Relaxed structures from a DFT study of atomic H adsorbed on Ru(0001) precovered with 11.8 F per nm²

They can include metastable forms and reference structures, such as a clean host or a free molecule. Learned potentials proposed many of the starting structures, and made any amorphous part.

A slab (F12HRu64), relaxed in rev-vdW-DF2 with the first 32 atoms held:
77
Lattice="10.8425 0 0 -5.4212 9.3898 0 0 0 22.5" pbc="T T F"
Ru 0 1.565 6
Ru 2.711 1.565 6
Ru 5.421 1.565 6
Ru 8.132 1.565 6
Ru -1.355 3.912 6
Ru 1.355 3.912 6
Ru 4.066 3.912 6
Ru 6.777 3.912 6
Ru -2.711 6.26 6
Ru 0 6.26 6
Ru 2.711 6.26 6
Ru 5.421 6.26 6
Ru -4.066 8.607 6
Ru -1.355 8.607 6
Ru 1.355 8.607 6
Ru 4.066 8.607 6
Ru 1.355 0.783 8.138
Ru 4.066 0.783 8.138
Ru 6.777 0.783 8.138
Ru 9.487 0.783 8.138
Ru 0 3.13 8.138
Ru 2.711 3.13 8.138
Ru 5.421 3.13 8.138
Ru 8.132 3.13 8.138
Ru -1.355 5.477 8.138
Ru 1.355 5.477 8.138
Ru 4.066 5.477 8.138
Ru 6.777 5.477 8.138
Ru -2.711 7.825 8.138
Ru 0 7.825 8.138
Ru 2.711 7.825 8.138
Ru 5.421 7.825 8.138
Ru 4.072 8.614 10.239
Ru -0.001 1.561 10.265
Ru 2.702 1.566 10.27
Ru 5.434 1.57 10.274
Ru 8.127 1.57 10.27
Ru -1.349 3.912 10.317
Ru 1.354 3.911 10.258
Ru 4.068 3.905 10.296
Ru 6.774 3.906 10.269
Ru -2.704 6.261 10.267
Ru -0.006 6.27 10.295
Ru 2.707 6.257 10.262
Ru 5.415 6.26 10.264
Ru -4.056 8.601 10.302
Ru -1.352 8.594 10.264
Ru 1.358 8.606 10.3
Ru 6.759 0.74 12.328
Ru 1.331 0.82 12.329
Ru 4.048 0.791 12.309
Ru 9.461 0.769 12.317
Ru 0.104 3.055 12.343
Ru 2.679 3.128 12.31
Ru 8.049 3.103 12.338
Ru 4.062 5.484 12.31
Ru 6.767 5.489 12.313
Ru -1.382 5.551 12.346
Ru 2.807 7.784 12.305
Ru 5.376 7.816 12.305
Ru 5.505 3.099 12.383
Ru 1.363 5.432 12.358
Ru -2.629 7.761 12.361
Ru 0.016 7.892 12.382
H 1.396 7.069 13.205
F -1.29 3.877 13.751
F 4.117 3.854 13.842
F -3.978 8.605 13.804
F 4.034 7.146 13.946
F 1.284 2.289 13.954
F 6.789 2.645 14.002
F -1.479 6.983 13.99
F 0.758 9.153 14.053
F 9.477 0.775 14.221
F 3.815 0.908 14.193
F 6.75 5.533 14.215
F 1.343 5.079 14.253

A slab (F12HRu64), relaxed in rev-vdW-DF2 with the first 32 atoms held:
77
Lattice="10.8425 0 0 -5.4212 9.3898 0 0 0 22.5" pbc="T T F"
Ru 0 1.565 6
Ru 2.711 1.565 6
Ru 5.421 1.565 6
Ru 8.132 1.565 6
Ru -1.355 3.912 6
Ru 1.355 3.912 6
Ru 4.066 3.912 6
Ru 6.777 3.912 6
Ru -2.711 6.26 6
Ru 0 6.26 6
Ru 2.711 6.26 6
Ru 5.421 6.26 6
Ru -4.066 8.607 6
Ru -1.355 8.607 6
Ru 1.355 8.607 6
Ru 4.066 8.607 6
Ru 1.355 0.783 8.138
Ru 4.066 0.783 8.138
Ru 6.777 0.783 8.138
Ru 9.487 0.783 8.138
Ru 0 3.13 8.138
Ru 2.711 3.13 8.138
Ru 5.421 3.13 8.138
Ru 8.132 3.13 8.138
Ru -1.355 5.477 8.138
Ru 1.355 5.477 8.138
Ru 4.066 5.477 8.138
Ru 6.777 5.477 8.138
Ru -2.711 7.825 8.138
Ru 0 7.825 8.138
Ru 2.711 7.825 8.138
Ru 5.421 7.825 8.138
Ru 0.003 1.559 10.288
Ru 2.712 1.573 10.261
Ru 5.435 1.557 10.29
Ru 8.13 1.566 10.264
Ru -1.354 3.908 10.287
Ru 1.359 3.91 10.27
Ru 4.059 3.908 10.261
Ru 6.787 3.905 10.271
Ru -2.704 6.256 10.281
Ru 0.005 6.261 10.287
Ru 2.717 6.26 10.288
Ru 5.416 6.256 10.295
Ru -4.065 8.614 10.294
Ru -1.343 8.602 10.271
Ru 1.353 8.609 10.264
Ru 4.066 8.607 10.289
Ru 3.981 0.76 12.324
Ru 6.823 0.756 12.322
Ru 0.008 3.137 12.333
Ru 2.704 3.134 12.325
Ru 8.134 3.143 12.346
Ru 5.398 3.215 12.323
Ru -1.35 5.474 12.334
Ru 1.353 5.467 12.333
Ru 6.791 5.461 12.305
Ru -2.689 7.82 12.305
Ru -0.01 7.817 12.345
Ru 5.416 7.829 12.314
Ru 1.397 0.785 12.366
Ru 9.486 0.792 12.354
Ru 4.085 5.441 12.366
Ru 2.701 7.821 12.353
H 5.388 1.585 13.222
F -0.04 0.208 13.927
F 8.243 1.626 13.934
F 8.202 4.563 13.937
F -4.064 7.041 13.896
F -1.205 7.047 13.937
F 3.865 6.972 13.926
F 1.358 8.482 13.935
F 2.838 0.36 14.007
F 5.175 4.405 14.007
F -0.088 3.097 14.218
F 2.755 3.105 14.213
F 1.339 5.572 14.218

A slab (F12HRu64), relaxed in rev-vdW-DF2 with the first 32 atoms held:
77
Lattice="10.8425 0 0 -5.4212 9.3898 0 0 0 22.5" pbc="T T F"
Ru 0 1.565 6
Ru 2.711 1.565 6
Ru 5.421 1.565 6
Ru 8.132 1.565 6
Ru -1.355 3.912 6
Ru 1.355 3.912 6
Ru 4.066 3.912 6
Ru 6.777 3.912 6
Ru -2.711 6.26 6
Ru 0 6.26 6
Ru 2.711 6.26 6
Ru 5.421 6.26 6
Ru -4.066 8.607 6
Ru -1.355 8.607 6
Ru 1.355 8.607 6
Ru 4.066 8.607 6
Ru 1.355 0.783 8.138
Ru 4.066 0.783 8.138
Ru 6.777 0.783 8.138
Ru 9.487 0.783 8.138
Ru 0 3.13 8.138
Ru 2.711 3.13 8.138
Ru 5.421 3.13 8.138
Ru 8.132 3.13 8.138
Ru -1.355 5.477 8.138
Ru 1.355 5.477 8.138
Ru 4.066 5.477 8.138
Ru 6.777 5.477 8.138
Ru -2.711 7.825 8.138
Ru 0 7.825 8.138
Ru 2.711 7.825 8.138
Ru 5.421 7.825 8.138
Ru 8.132 1.549 10.283
Ru -0.002 1.565 10.256
Ru 2.711 1.551 10.287
Ru 5.423 1.566 10.258
Ru -1.355 3.921 10.287
Ru 1.359 3.905 10.274
Ru 4.065 3.907 10.271
Ru 6.785 3.915 10.275
Ru -0.001 6.248 10.281
Ru 5.42 6.247 10.282
Ru -2.708 6.265 10.287
Ru 2.712 6.258 10.278
Ru -4.06 8.595 10.266
Ru -1.353 8.595 10.261
Ru 1.363 8.61 10.277
Ru 4.068 8.603 10.277
Ru 1.264 0.771 12.323
Ru 4.161 0.766 12.327
Ru 9.527 0.778 12.329
Ru 0.003 3.124 12.313
Ru 5.428 3.149 12.297
Ru 8.128 3.089 12.325
Ru 1.349 5.457 12.314
Ru 4.074 5.457 12.333
Ru -0.004 7.809 12.331
Ru 2.717 7.826 12.329
Ru 5.439 7.811 12.334
Ru -2.7 7.88 12.324
Ru 6.724 0.788 12.355
Ru 2.713 3.159 12.354
Ru -1.392 5.472 12.407
Ru 6.81 5.465 12.359
H 2.722 1.35 13.204
F 8.127 0.015 13.869
F 5.361 4.618 13.914
F 0.003 4.675 13.903
F 2.741 6.295 13.885
F 5.372 1.157 14.003
F 0.045 1.362 13.966
F -2.729 5.524 14.003
F 8.131 2.886 14.214
F 0.122 7.708 14.218
F 5.332 7.764 14.225
F -2.691 8.144 14.205
F 2.695 3.407 14.251

A slab (F12HRu64), relaxed in rev-vdW-DF2 with the first 32 atoms held:
77
Lattice="10.8425 0 0 -5.4212 9.3898 0 0 0 22.5" pbc="T T F"
Ru 0 1.565 6
Ru 2.711 1.565 6
Ru 5.421 1.565 6
Ru 8.132 1.565 6
Ru -1.355 3.912 6
Ru 1.355 3.912 6
Ru 4.066 3.912 6
Ru 6.777 3.912 6
Ru -2.711 6.26 6
Ru 0 6.26 6
Ru 2.711 6.26 6
Ru 5.421 6.26 6
Ru -4.066 8.607 6
Ru -1.355 8.607 6
Ru 1.355 8.607 6
Ru 4.066 8.607 6
Ru 1.355 0.783 8.138
Ru 4.066 0.783 8.138
Ru 6.777 0.783 8.138
Ru 9.487 0.783 8.138
Ru 0 3.13 8.138
Ru 2.711 3.13 8.138
Ru 5.421 3.13 8.138
Ru 8.132 3.13 8.138
Ru -1.355 5.477 8.138
Ru 1.355 5.477 8.138
Ru 4.066 5.477 8.138
Ru 6.777 5.477 8.138
Ru -2.711 7.825 8.138
Ru 0 7.825 8.138
Ru 2.711 7.825 8.138
Ru 5.421 7.825 8.138
Ru 0.005 1.594 10.298
Ru 2.716 1.562 10.271
Ru 5.425 1.56 10.299
Ru 8.126 1.562 10.269
Ru -1.35 3.918 10.27
Ru 1.351 3.917 10.272
Ru 4.072 3.915 10.269
Ru 6.772 3.914 10.269
Ru 5.421 6.245 10.271
Ru -2.706 6.26 10.297
Ru 0 6.251 10.272
Ru 2.715 6.26 10.295
Ru -4.037 8.599 10.261
Ru -1.36 8.608 10.272
Ru 1.363 8.61 10.272
Ru 4.041 8.598 10.264
H 0.011 0.055 11.468
Ru 4.047 0.779 12.324
Ru 2.715 3.135 12.32
Ru 8.125 3.137 12.32
Ru -0.008 3.185 12.329
Ru 5.415 3.153 12.319
Ru 4.106 5.446 12.349
Ru 1.353 5.476 12.32
Ru 6.768 5.469 12.314
Ru -2.704 7.826 12.331
Ru 0.004 7.822 12.319
Ru 2.698 7.814 12.326
Ru 1.484 0.753 12.408
Ru 6.839 0.75 12.357
Ru 9.4 0.788 12.373
Ru -1.306 5.442 12.358
Ru 5.423 7.776 12.355
F 0.069 1.555 13.829
F 5.467 1.492 13.85
F -0.018 4.697 13.948
F 5.408 4.677 13.935
F 2.757 6.245 13.892
F -2.631 6.253 13.878
F 2.709 0.039 13.979
F 8.128 0.072 13.972
F 2.714 3.134 14.226
F 8.125 3.139 14.226
F 0.01 7.818 14.223
F 5.431 7.737 14.257

A slab (F12HRu64), relaxed in rev-vdW-DF2 with the first 32 atoms held:
77
Lattice="10.8425 0 0 -5.4212 9.3898 0 0 0 22.5" pbc="T T F"
Ru 0 1.565 6
Ru 2.711 1.565 6
Ru 5.421 1.565 6
Ru 8.132 1.565 6
Ru -1.355 3.912 6
Ru 1.355 3.912 6
Ru 4.066 3.912 6
Ru 6.777 3.912 6
Ru -2.711 6.26 6
Ru 0 6.26 6
Ru 2.711 6.26 6
Ru 5.421 6.26 6
Ru -4.066 8.607 6
Ru -1.355 8.607 6
Ru 1.355 8.607 6
Ru 4.066 8.607 6
Ru 1.355 0.783 8.138
Ru 4.066 0.783 8.138
Ru 6.777 0.783 8.138
Ru 9.487 0.783 8.138
Ru 0 3.13 8.138
Ru 2.711 3.13 8.138
Ru 5.421 3.13 8.138
Ru 8.132 3.13 8.138
Ru -1.355 5.477 8.138
Ru 1.355 5.477 8.138
Ru 4.066 5.477 8.138
Ru 6.777 5.477 8.138
Ru -2.711 7.825 8.138
Ru 0 7.825 8.138
Ru 2.711 7.825 8.138
Ru 5.421 7.825 8.138
Ru -0.003 1.553 10.275
Ru 2.709 1.567 10.267
Ru 5.435 1.551 10.29
Ru 8.125 1.565 10.304
Ru -1.359 3.913 10.273
Ru 1.355 3.914 10.264
Ru 4.065 3.907 10.26
Ru 6.782 3.913 10.268
Ru -2.712 6.256 10.267
Ru -0.004 6.26 10.306
Ru 2.707 6.257 10.262
Ru 5.425 6.261 10.307
Ru -4.071 8.614 10.27
Ru -1.343 8.599 10.267
Ru 1.344 8.607 10.27
Ru 4.071 8.615 10.263
Ru 1.392 0.801 12.334
Ru 3.967 0.764 12.316
Ru 9.515 0.754 12.343
Ru 0.009 3.122 12.316
Ru 2.7 3.146 12.29
Ru 5.414 3.202 12.347
Ru 8.13 3.157 12.331
Ru 1.434 5.439 12.343
Ru 6.863 5.436 12.348
Ru -1.412 5.455 12.331
Ru 4.011 5.453 12.308
Ru -2.7 7.83 12.316
Ru 2.729 7.816 12.313
Ru 5.412 7.895 12.327
Ru 6.812 0.713 12.381
Ru 0.011 7.904 12.361
H 5.376 1.582 13.118
F 0.013 6.163 13.788
F 5.498 6.276 13.781
F 8.227 1.619 13.891
F 2.682 4.661 13.942
F 5.385 9.387 13.933
F 2.76 1.185 13.996
F -2.706 4.716 13.959
F 0.459 8.965 14.066
F 0.024 3.139 14.218
F 5.406 3.52 14.244
F -2.712 7.73 14.216
F 2.88 7.715 14.207
